Relaxed structures: P-31c Ti6O(10-10) on Im-3m Ta(110)

2 cells of Ti6O(10-10) on 12 of Ta(110), with [0001] along [1-10]; the film is strained by −1.3% and −3.1% in the plane and +2.0% along its normal. The learned potential PET-MAD placed the film on the substrate, for up to three pairs of terminations. DFT then relaxed up to 6 Å on each side of the interface, with the rest of the substrate held and the rest of the film rigid, and the same atoms of each slab alone.

The interface (12 O, 60 Ta and 72 Ti atoms), relaxed in r2SCAN+rVV10:
144
Lattice="-7.6072 5.3791 0 -5.7054 -8.0687 0 0 0 38.4" pbc="T T F"
Ta -6.656 -5.382 7.601
Ta -10.459 -2.692 7.601
Ta -7.607 -2.692 7.601
Ta -4.754 -2.692 7.601
Ta -11.41 -0.003 7.601
Ta -8.557 -0.003 7.601
Ta -5.705 -0.003 7.601
Ta -2.852 -0.003 7.601
Ta -9.508 2.687 7.601
Ta -6.656 2.687 7.601
Ta -3.803 2.687 7.601
Ta -7.607 5.377 7.601
Ta -4.754 -6.725 9.806
Ta -8.558 -4.035 9.806
Ta -5.705 -4.035 9.806
Ta -2.852 -4.035 9.806
Ta -9.509 -1.346 9.806
Ta -6.656 -1.346 9.806
Ta -3.803 -1.346 9.806
Ta -0.951 -1.346 9.806
Ta -7.607 1.344 9.806
Ta -4.754 1.344 9.806
Ta -1.902 1.344 9.806
Ta -5.705 4.034 9.806
Ta -6.656 -5.379 12.171
Ta -3.804 -5.379 12.171
Ta -10.46 -2.69 12.171
Ta -7.607 -2.69 12.171
Ta -4.755 -2.69 12.171
Ta -1.902 -2.69 12.171
Ta -8.558 0 12.171
Ta -5.705 0 12.171
Ta -2.853 0 12.171
Ta 0 0 12.171
Ta -6.656 2.69 12.171
Ta -3.804 2.69 12.171
Ta -7.593 -6.731 14.432
Ta -4.76 1.354 14.436
Ta -8.557 4.029 14.447
Ta -11.407 -4.026 14.45
Ta -8.539 -4.013 14.47
Ta -5.694 -4.031 14.492
Ta -2.863 -4.046 14.471
Ta -6.662 -1.352 14.489
Ta -3.821 -1.371 14.462
Ta -12.351 -1.345 14.481
Ta -9.494 -1.34 14.476
Ta -7.614 1.339 14.47
Ta -2.878 0.083 16.697
Ta -3.777 2.607 16.724
Ta -6.684 -5.471 16.78
Ta -10.518 -2.775 16.783
Ta -7.606 -2.691 16.837
Ta -4.725 -2.692 16.84
Ta -11.42 -0.04 16.803
Ta -8.525 0.039 16.798
Ta -5.67 0.085 16.777
Ta -9.432 2.768 16.767
Ta -6.487 2.811 16.84
Ta -0.181 -0.132 16.886
Ti -3.33 -1.202 18.846
Ti -8.965 -4.172 18.853
Ti -2.799 -3.932 18.866
Ti -12.382 -1.707 18.869
Ti -9.515 -1.451 18.871
Ti -7.521 1.691 18.863
Ti -5.95 -4.222 18.972
Ti -6.356 -1.173 18.974
Ti -7.516 -6.674 19.523
Ti -4.79 1.283 19.525
O -7.548 -4.7 20.242
Ti -11.386 -3.991 20.153
O -4.753 -0.691 20.236
Ti -8.528 3.97 20.165
Ti -3.84 -5.366 20.614
Ti -8.465 -0.019 20.613
Ti -4.688 -2.74 20.681
Ti -7.612 -2.648 20.686
Ti -9.195 -5.047 21.562
Ti -3.108 -0.346 21.562
Ti -5.393 -7.406 21.724
Ti -6.906 2.011 21.722
O -7.1 4.026 21.705
Ti -6.243 -4.828 21.808
Ti -2.366 -3.266 21.848
Ti -9.936 -2.127 21.843
Ti -6.057 -0.566 21.805
O -9.955 -0.007 21.981
Ti -11.328 -3.999 23.196
Ti -8.578 3.983 23.198
Ti -3.875 -5.362 23.336
Ti -8.424 -0.033 23.334
Ti -7.518 -6.74 23.417
Ti -7.665 -2.76 23.409
Ti -4.639 -2.636 23.407
Ti -4.784 1.346 23.417
Ti -9.08 -4.682 24.822
Ti -6.073 -4.747 24.822
Ti -3.221 -0.713 24.822
Ti -6.227 -0.648 24.822
Ti -5.243 -7.411 24.864
Ti -2.39 -3.377 24.864
O -6.151 -2.697 24.85
Ti -9.909 -2.02 24.869
O -3.299 1.337 24.85
Ti -7.056 2.014 24.869
Ti -7.518 -6.678 26.299
Ti -3.877 -5.363 26.342
Ti -11.278 -4.062 26.344
Ti -7.637 -2.748 26.298
Ti -4.665 -2.644 26.299
Ti -1.024 -1.329 26.342
Ti -8.425 -0.028 26.344
Ti -4.785 1.287 26.298
O -11.382 -2.022 26.351
O -8.529 2.012 26.351
Ti -12.872 -2.128 27.788
Ti -9.889 -1.919 27.792
Ti -10.02 1.907 27.788
Ti -7.036 2.115 27.792
Ti -9.053 -4.704 27.895
Ti -6.1 -4.724 27.897
Ti -6.2 -0.67 27.895
Ti -3.247 -0.69 27.897
Ti -7.477 -6.798 29.225
Ti -4.625 -2.763 29.225
Ti -7.676 -2.63 29.227
Ti -4.823 1.404 29.227
O -7.577 -4.713 29.38
O -4.724 -0.679 29.38
Ti -11.239 -3.865 29.499
Ti -11.518 -0.181 29.497
Ti -8.387 0.169 29.499
Ti -8.666 3.853 29.497
Ti -9.072 -4.977 30.721
Ti -6.078 -4.447 30.723
Ti -6.22 -0.943 30.721
Ti -3.226 -0.413 30.723
Ti -5.492 -7.514 30.838
Ti -2.639 -3.48 30.838
Ti -9.664 -1.904 30.841
O -9.952 -0.002 30.828
Ti -6.811 2.131 30.841
O -7.099 4.032 30.828

The strained slab of P-31c Ti6O(10-10) alone (12 O and 72 Ti atoms), relaxed in r2SCAN+rVV10:
84
Lattice="-7.6072 5.3791 0 -5.7054 -8.0687 0 0 0 25.6" pbc="T T F"
Ti -12.923 -2.223 6.838
Ti -9.815 -1.833 6.839
Ti -10.07 1.812 6.838
Ti -6.962 2.201 6.839
Ti -9.146 -4.901 6.867
Ti -5.984 -4.534 6.867
Ti -6.293 -0.866 6.867
Ti -3.132 -0.499 6.867
O -7.565 -4.717 8.166
O -4.712 -0.683 8.166
Ti -7.497 -6.771 8.275
Ti -11.349 -3.998 8.302
Ti -7.634 -2.663 8.276
Ti -4.644 -2.737 8.275
Ti -11.389 -0.057 8.302
Ti -8.496 0.036 8.302
Ti -4.781 1.371 8.276
Ti -8.536 3.977 8.302
Ti -9.032 -4.745 9.721
Ti -6.099 -4.689 9.721
Ti -6.179 -0.711 9.721
Ti -3.246 -0.654 9.721
Ti -5.288 -7.4 9.778
Ti -2.435 -3.365 9.778
Ti -9.843 -2.035 9.779
O -9.942 -0.011 9.813
Ti -6.99 2 9.779
O -7.09 4.024 9.813
Ti -3.845 -5.407 11.219
Ti -11.286 -4.027 11.22
Ti -0.992 -1.373 11.219
Ti -8.433 0.007 11.22
Ti -7.5 -6.714 11.337
Ti -7.63 -2.719 11.337
Ti -4.648 -2.68 11.337
Ti -4.778 1.316 11.337
Ti -9.068 -4.684 12.761
Ti -6.062 -4.749 12.761
O -6.14 -2.699 12.79
Ti -12.839 -2.034 12.803
Ti -9.897 -2.022 12.809
Ti -3.209 -0.714 12.761
Ti -6.215 -0.65 12.761
O -3.287 1.335 12.79
Ti -9.986 2.001 12.803
Ti -7.044 2.012 12.809
Ti -7.506 -6.68 14.239
Ti -7.625 -2.75 14.237
Ti -4.653 -2.646 14.239
Ti -4.773 1.285 14.237
Ti -3.865 -5.365 14.281
Ti -11.266 -4.064 14.283
O -11.37 -2.024 14.29
Ti -1.012 -1.331 14.281
Ti -8.414 -0.03 14.283
O -8.517 2.01 14.29
Ti -12.861 -2.13 15.728
Ti -9.877 -1.921 15.731
Ti -10.008 1.905 15.728
Ti -7.024 2.114 15.731
Ti -9.041 -4.706 15.834
Ti -6.088 -4.726 15.836
Ti -6.189 -0.672 15.834
Ti -3.235 -0.692 15.836
Ti -7.466 -6.8 17.164
Ti -4.613 -2.765 17.164
Ti -7.664 -2.632 17.166
Ti -4.811 1.402 17.166
O -7.565 -4.715 17.32
O -4.712 -0.681 17.32
Ti -11.228 -3.867 17.438
Ti -11.507 -0.183 17.436
Ti -8.375 0.167 17.438
Ti -8.654 3.851 17.436
Ti -9.061 -4.979 18.661
Ti -6.067 -4.449 18.662
Ti -6.208 -0.945 18.661
Ti -3.214 -0.415 18.662
Ti -5.48 -7.516 18.777
Ti -2.628 -3.482 18.777
Ti -9.652 -1.906 18.78
O -9.94 -0.004 18.767
Ti -6.799 2.129 18.78
O -7.087 4.03 18.767

The interface (12 O, 60 Ta and 72 Ti atoms), relaxed in r2SCAN+rVV10:
144
Lattice="-7.6072 5.3791 0 -5.7054 -8.0687 0 0 0 38.4" pbc="T T F"
Ta -6.656 -5.382 7.569
Ta -10.459 -2.692 7.569
Ta -7.607 -2.692 7.569
Ta -4.754 -2.692 7.569
Ta -11.41 -0.003 7.569
Ta -8.557 -0.003 7.569
Ta -5.705 -0.003 7.569
Ta -2.852 -0.003 7.569
Ta -9.508 2.687 7.569
Ta -6.656 2.687 7.569
Ta -3.803 2.687 7.569
Ta -7.607 5.377 7.569
Ta -4.754 -6.725 9.774
Ta -8.558 -4.035 9.774
Ta -5.705 -4.035 9.774
Ta -2.852 -4.035 9.774
Ta -9.509 -1.346 9.774
Ta -6.656 -1.346 9.774
Ta -3.803 -1.346 9.774
Ta -0.951 -1.346 9.774
Ta -7.607 1.344 9.774
Ta -4.754 1.344 9.774
Ta -1.902 1.344 9.774
Ta -5.705 4.034 9.774
Ta -6.656 -5.379 12.138
Ta -3.804 -5.379 12.138
Ta -10.46 -2.69 12.138
Ta -7.607 -2.69 12.138
Ta -4.755 -2.69 12.138
Ta -1.902 -2.69 12.138
Ta -8.558 0 12.138
Ta -5.705 0 12.138
Ta -2.853 0 12.138
Ta 0 0 12.138
Ta -6.656 2.69 12.138
Ta -3.804 2.69 12.138
Ta -12.37 -1.371 14.34
Ta -8.582 -4.027 14.39
Ta -5.627 -3.93 14.355
Ta -9.449 -1.285 14.408
Ta -1.95 1.266 14.36
Ta -5.74 3.981 14.41
Ta -6.629 -1.292 14.499
Ta -4.792 1.319 14.498
Ta -10.389 1.406 14.492
Ta -8.586 3.982 14.536
Ta -3.821 -1.36 14.563
Ta -7.586 1.335 14.561
Ta -6.718 -5.31 16.285
Ta -10.547 -2.738 16.467
Ta -11.434 -0.115 16.552
Ta -7.64 -2.743 16.717
Ta -5.679 -7.895 16.793
Ta -2.772 0.088 16.792
Ta -9.44 -5.183 16.851
Ta -8.536 -0.129 16.948
Ta -5.643 -0.068 16.94
Ta -6.569 2.779 16.907
Ta -4.759 -2.87 17.034
Ta -9.464 2.598 17.117
Ti -6.052 -5.252 18.631
Ti -9.723 -2.235 18.848
O -6.079 -7.245 18.927
O -3.315 -3.009 18.871
Ti -10.632 0.42 18.925
Ti -4.287 1.471 18.933
Ti -6.853 -1.807 19.009
Ti -3.62 -1.074 18.999
Ti -7.263 1.354 19.045
Ti -8.066 4.196 19.087
Ti -8.307 -4.379 20.036
Ti -5.635 3.692 20.004
Ti -12.182 -1.69 20.241
Ti -1.928 0.941 20.218
Ti -4.861 -3.2 20.316
O -8.386 -2.317 20.348
O -5.687 1.672 20.39
Ti -9.487 2.407 20.414
Ti -5.593 -0.371 20.718
Ti -8.562 -0.265 20.655
Ti -9.982 -2.543 21.722
Ti -4.078 1.858 21.769
Ti -6.169 -5.153 21.907
Ti -7.034 -2.436 21.862
Ti -7.104 1.801 21.852
Ti -3.257 -0.965 21.971
Ti -10.818 0.307 21.978
Ti -7.849 4.475 21.968
Ti -4.763 -2.982 23.288
O -4.686 -5.036 23.402
Ti -8.402 -4.328 23.448
Ti -12.162 -1.703 23.422
O -1.785 -0.989 23.406
Ti -1.908 1.056 23.399
Ti -9.318 2.335 23.37
Ti -8.535 -0.388 23.456
Ti -5.527 -0.237 23.47
Ti -5.656 3.69 23.457
Ti -6.129 -5.029 24.88
O -9.886 -4.349 24.899
Ti -6.953 -2.365 24.914
Ti -9.967 -2.299 24.915
Ti -3.276 -0.995 24.88
O -7.034 -0.314 24.899
Ti -10.788 0.367 24.88
Ti -7.114 1.736 24.915
Ti -4.101 1.669 24.914
Ti -7.936 4.402 24.88
Ti -8.401 -4.313 26.357
Ti -4.716 -2.998 26.441
Ti -12.199 -1.666 26.444
Ti -8.518 -0.349 26.354
Ti -5.549 -0.279 26.357
Ti -1.863 1.037 26.441
Ti -9.347 2.369 26.444
Ti -5.665 3.685 26.354
O -6.082 -7.035 27.892
Ti -6.152 -5.013 27.882
O -3.23 -3.001 27.892
Ti -3.3 -0.979 27.882
Ti -10.767 0.354 27.886
Ti -7.915 4.389 27.886
Ti -9.925 -2.378 27.957
Ti -6.994 -2.281 27.96
Ti -7.072 1.656 27.957
Ti -4.141 1.754 27.96
Ti -8.344 -4.38 29.363
Ti -4.694 -3.074 29.382
Ti -12.225 -1.586 29.384
Ti -8.575 -0.277 29.361
Ti -5.491 -0.345 29.363
Ti -1.842 0.961 29.382
Ti -9.372 2.448 29.384
Ti -5.722 3.757 29.361
O -8.458 -2.328 29.518
O -5.606 1.706 29.518
Ti -10.05 -2.517 30.801
Ti -6.866 -2.14 30.805
Ti -7.197 1.518 30.801
Ti -4.013 1.895 30.805
Ti -6.243 -5.187 30.861
Ti -3.391 -1.152 30.861
Ti -10.677 0.529 30.866
Ti -7.824 4.563 30.866

The strained slab of P-31c Ti6O(10-10) alone (12 O and 72 Ti atoms), relaxed in r2SCAN+rVV10:
84
Lattice="-7.6072 5.3791 0 -5.7054 -8.0687 0 0 0 25.6" pbc="T T F"
Ti -6.402 -5.142 6.763
Ti -3.554 -1.108 6.762
Ti -10.489 0.479 6.761
Ti -7.633 4.513 6.761
O -6.069 -7.039 6.863
O -3.215 -3.003 6.863
Ti -9.966 -2.565 6.947
Ti -6.926 -2.099 6.947
Ti -7.113 1.47 6.947
Ti -4.074 1.934 6.947
Ti -4.798 -3.228 8.148
Ti -12.093 -1.436 8.147
Ti -1.946 0.806 8.147
Ti -9.24 2.599 8.147
O -8.446 -2.332 8.273
O -5.594 1.702 8.274
Ti -8.367 -4.415 8.425
Ti -5.515 -0.38 8.425
Ti -8.526 -0.25 8.424
Ti -5.673 3.784 8.425
Ti -9.917 -2.34 9.761
Ti -6.975 -2.325 9.761
Ti -7.065 1.695 9.761
Ti -4.122 1.709 9.761
Ti -6.128 -5.109 9.873
Ti -3.275 -1.075 9.874
Ti -10.764 0.445 9.873
Ti -7.911 4.479 9.873
O -4.642 -5.022 11.322
Ti -4.752 -2.974 11.273
Ti -12.139 -1.69 11.274
O -1.789 -0.987 11.322
Ti -1.9 1.06 11.273
Ti -9.287 2.344 11.274
Ti -8.379 -4.311 11.367
Ti -8.514 -0.354 11.365
Ti -5.526 -0.276 11.367
Ti -5.661 3.68 11.365
Ti -6.115 -5.03 12.795
O -9.873 -4.349 12.815
Ti -6.94 -2.366 12.829
Ti -9.954 -2.299 12.83
Ti -3.263 -0.996 12.795
O -7.02 -0.315 12.815
Ti -10.775 0.367 12.795
Ti -7.101 1.735 12.83
Ti -4.087 1.669 12.829
Ti -7.922 4.401 12.795
Ti -8.388 -4.314 14.273
Ti -8.504 -0.35 14.269
Ti -5.535 -0.28 14.273
Ti -5.652 3.685 14.269
Ti -4.703 -2.998 14.357
Ti -12.186 -1.666 14.36
Ti -1.85 1.036 14.357
Ti -9.333 2.368 14.36
O -6.069 -7.036 15.807
Ti -6.139 -5.014 15.797
O -3.217 -3.002 15.807
Ti -3.286 -0.979 15.797
Ti -10.754 0.354 15.801
Ti -7.901 4.388 15.801
Ti -9.911 -2.379 15.872
Ti -6.98 -2.281 15.876
Ti -7.059 1.656 15.872
Ti -4.128 1.753 15.876
Ti -8.331 -4.38 17.278
Ti -4.681 -3.074 17.297
Ti -12.212 -1.587 17.299
Ti -8.562 -0.278 17.276
Ti -5.478 -0.346 17.278
Ti -1.829 0.96 17.297
Ti -9.359 2.447 17.299
Ti -5.709 3.756 17.276
O -8.445 -2.329 17.433
O -5.592 1.706 17.433
Ti -10.037 -2.517 18.717
Ti -6.853 -2.14 18.72
Ti -7.184 1.517 18.717
Ti -4 1.894 18.72
Ti -6.23 -5.187 18.776
Ti -3.377 -1.153 18.776
Ti -10.664 0.528 18.781
Ti -7.811 4.563 18.781

The interface (12 O, 60 Ta and 72 Ti atoms), relaxed in r2SCAN+rVV10:
144
Lattice="-7.6072 5.3791 0 -5.7054 -8.0687 0 0 0 38.4" pbc="T T F"
Ta -6.656 -5.382 7.176
Ta -10.459 -2.692 7.176
Ta -7.607 -2.692 7.176
Ta -4.754 -2.692 7.176
Ta -11.41 -0.003 7.176
Ta -8.557 -0.003 7.176
Ta -5.705 -0.003 7.176
Ta -2.852 -0.003 7.176
Ta -9.508 2.687 7.176
Ta -6.656 2.687 7.176
Ta -3.803 2.687 7.176
Ta -7.607 5.377 7.176
Ta -4.754 -6.725 9.382
Ta -8.558 -4.035 9.382
Ta -5.705 -4.035 9.382
Ta -2.852 -4.035 9.382
Ta -9.509 -1.346 9.382
Ta -6.656 -1.346 9.382
Ta -3.803 -1.346 9.382
Ta -0.951 -1.346 9.382
Ta -7.607 1.344 9.382
Ta -4.754 1.344 9.382
Ta -1.902 1.344 9.382
Ta -5.705 4.034 9.382
Ta -6.656 -5.379 11.746
Ta -3.804 -5.379 11.746
Ta -10.46 -2.69 11.746
Ta -7.607 -2.69 11.746
Ta -4.755 -2.69 11.746
Ta -1.902 -2.69 11.746
Ta -8.558 0 11.746
Ta -5.705 0 11.746
Ta -2.853 0 11.746
Ta 0 0 11.746
Ta -6.656 2.69 11.746
Ta -3.804 2.69 11.746
Ta -7.577 -6.696 13.945
Ta -5.669 -4.099 14.042
Ta -8.589 -4.014 13.967
Ta -3.792 -1.394 13.957
Ta -6.658 -1.329 13.991
Ta -4.796 1.37 13.993
Ta -11.461 -3.994 14.118
Ta -9.539 -1.337 14.083
Ta -10.452 1.306 14.098
Ta -7.624 1.371 14.059
Ta -8.544 4.023 14.113
Ta -12.323 -1.378 14.169
Ta -2.758 0.115 16.057
Ta -9.627 -5.102 16.207
Ta -7.604 -2.791 16.198
Ta -6.757 -5.673 16.345
Ta -4.718 -2.674 16.291
Ta -8.48 -0.023 16.303
Ta -5.658 -0.023 16.267
Ta -6.729 2.59 16.426
Ta -11.328 0.046 16.55
Ta -9.528 2.635 16.479
Ta -10.479 -2.528 16.624
Ta -7.587 5.188 16.814
Ti -5.936 -4.404 18.194
Ti -3.382 -0.947 18.183
Ti -4.128 1.501 18.156
Ti -6.673 -1.818 18.288
Ti -8.486 -3.996 18.857
Ti -8.997 -0.244 18.891
Ti -5.698 3.793 18.968
Ti -7.253 -6.875 19.197
Ti -4.061 -3.142 19.214
Ti -11.996 -1.227 19.195
Ti -8.973 2.778 19.327
O -8.315 -2.075 19.509
O -5.49 1.855 19.563
Ti -5.48 -0.183 19.788
Ti -9.932 -2.307 20.668
O -5.843 -6.785 20.75
Ti -6.071 -4.758 20.79
Ti -3.834 2.069 20.823
Ti -7.584 4.633 20.827
O -2.896 -2.79 20.881
Ti -6.878 -2.164 20.921
Ti -3.093 -0.73 20.871
Ti -6.963 1.91 20.859
Ti -10.454 0.526 20.952
Ti -4.493 -2.795 22.246
Ti -7.32 -6.856 22.252
Ti -11.993 -1.375 22.257
Ti -9.102 2.676 22.328
Ti -8.25 -0.078 22.434
Ti -11.147 -4.12 22.456
Ti -8.179 -4.105 22.451
Ti -5.262 -0.04 22.481
Ti -5.883 -4.767 23.899
O -9.644 -4.088 23.886
Ti -6.713 -2.103 23.858
Ti -9.719 -2.038 23.858
Ti -3.03 -0.733 23.899
O -6.791 -0.053 23.886
Ti -10.548 0.624 23.905
Ti -3.86 1.931 23.858
Ti -6.867 1.996 23.858
Ti -7.695 4.658 23.905
Ti -7.347 -6.744 25.391
O -4.413 -4.76 25.375
Ti -11.116 -4.095 25.355
Ti -8.168 -4.078 25.356
Ti -4.494 -2.709 25.391
Ti -11.94 -1.431 25.389
O -1.561 -0.725 25.375
Ti -8.263 -0.061 25.355
Ti -5.315 -0.043 25.356
Ti -9.088 2.603 25.389
Ti -5.892 -4.837 26.847
Ti -3.039 -0.803 26.847
Ti -10.541 0.653 26.808
Ti -7.688 4.688 26.808
Ti -9.697 -2.077 26.936
Ti -6.739 -2.078 26.917
Ti -6.844 1.957 26.936
Ti -3.887 1.956 26.917
Ti -8.12 -4.138 28.289
Ti -5.268 -0.104 28.289
Ti -11.183 -4.075 28.385
O -8.192 -2.088 28.383
Ti -12.024 -1.406 28.392
Ti -8.33 -0.041 28.385
O -5.339 1.946 28.383
Ti -9.172 2.629 28.392
Ti -4.566 -2.86 28.513
Ti -1.714 1.175 28.513
Ti -6.731 -1.851 29.797
Ti -10.655 0.54 29.777
Ti -3.878 2.183 29.797
Ti -7.803 4.574 29.777
O -5.879 -6.871 29.92
Ti -6.11 -4.884 29.895
O -3.026 -2.836 29.92
Ti -9.627 -2.188 29.852
Ti -3.257 -0.85 29.895
Ti -6.775 1.846 29.852
Ti -11.919 -1.49 31.166
Ti -9.066 2.544 31.166
Ti -8.529 -0.111 31.25
Ti -5.676 3.923 31.25

The strained slab of P-31c Ti6O(10-10) alone (12 O and 72 Ti atoms), relaxed in r2SCAN+rVV10:
84
Lattice="-7.6072 5.3791 0 -5.7054 -8.0687 0 0 0 26.88" pbc="T T F"
Ti -6.142 -4.848 6.784
Ti -3.289 -0.814 6.784
Ti -6.671 -2.205 6.896
Ti -3.818 1.829 6.896
Ti -8.534 -0.229 8.115
Ti -5.681 3.805 8.115
Ti -7.244 -6.921 8.203
Ti -8.296 -4.212 8.172
Ti -4.391 -2.887 8.202
O -8.243 -2.202 8.158
Ti -5.443 -0.178 8.173
O -5.39 1.832 8.158
Ti -11.907 -1.251 8.303
Ti -9.055 2.784 8.303
Ti -5.978 -4.776 9.596
Ti -9.811 -2.27 9.551
Ti -3.125 -0.742 9.596
Ti -6.959 1.764 9.551
O -5.816 -6.846 9.68
O -2.964 -2.811 9.68
Ti -6.777 -2.061 9.661
Ti -3.924 1.974 9.661
Ti -10.483 0.517 9.774
Ti -7.63 4.551 9.774
Ti -7.338 -6.848 11.104
Ti -4.486 -2.813 11.104
Ti -11.97 -1.409 11.143
Ti -9.117 2.625 11.143
Ti -11.105 -4.185 11.242
Ti -8.252 -0.151 11.242
Ti -8.139 -4.111 11.265
Ti -5.287 -0.076 11.265
Ti -5.868 -4.804 12.713
O -9.629 -4.124 12.7
Ti -9.705 -2.075 12.671
Ti -6.699 -2.139 12.671
Ti -3.016 -0.769 12.713
O -6.777 -0.09 12.7
Ti -10.534 0.588 12.719
Ti -3.846 1.895 12.671
Ti -6.853 1.96 12.671
Ti -7.681 4.622 12.719
Ti -7.333 -6.78 14.204
O -4.399 -4.796 14.189
Ti -11.102 -4.132 14.169
Ti -8.154 -4.114 14.169
Ti -4.48 -2.746 14.204
Ti -11.926 -1.468 14.203
O -1.546 -0.762 14.189
Ti -8.249 -0.098 14.169
Ti -5.301 -0.08 14.169
Ti -9.073 2.567 14.203
Ti -10.527 0.617 15.622
Ti -7.674 4.651 15.622
Ti -5.878 -4.873 15.661
Ti -9.683 -2.113 15.749
Ti -6.725 -2.114 15.731
Ti -3.025 -0.839 15.661
Ti -6.83 1.921 15.749
Ti -3.872 1.92 15.731
Ti -8.106 -4.175 17.102
Ti -5.253 -0.14 17.102
Ti -11.169 -4.112 17.199
O -8.178 -2.125 17.196
Ti -12.01 -1.442 17.206
Ti -8.316 -0.077 17.199
O -5.325 1.91 17.196
Ti -9.158 2.592 17.206
Ti -4.552 -2.896 17.327
Ti -1.699 1.138 17.327
Ti -6.716 -1.888 18.61
Ti -10.641 0.503 18.591
Ti -3.864 2.147 18.61
Ti -7.789 4.537 18.591
O -5.865 -6.907 18.734
Ti -6.096 -4.921 18.709
O -3.012 -2.873 18.734
Ti -9.613 -2.225 18.666
Ti -3.243 -0.887 18.709
Ti -6.76 1.809 18.666
Ti -11.905 -1.527 19.979
Ti -9.052 2.507 19.979
Ti -8.515 -0.148 20.064
Ti -5.662 3.887 20.064
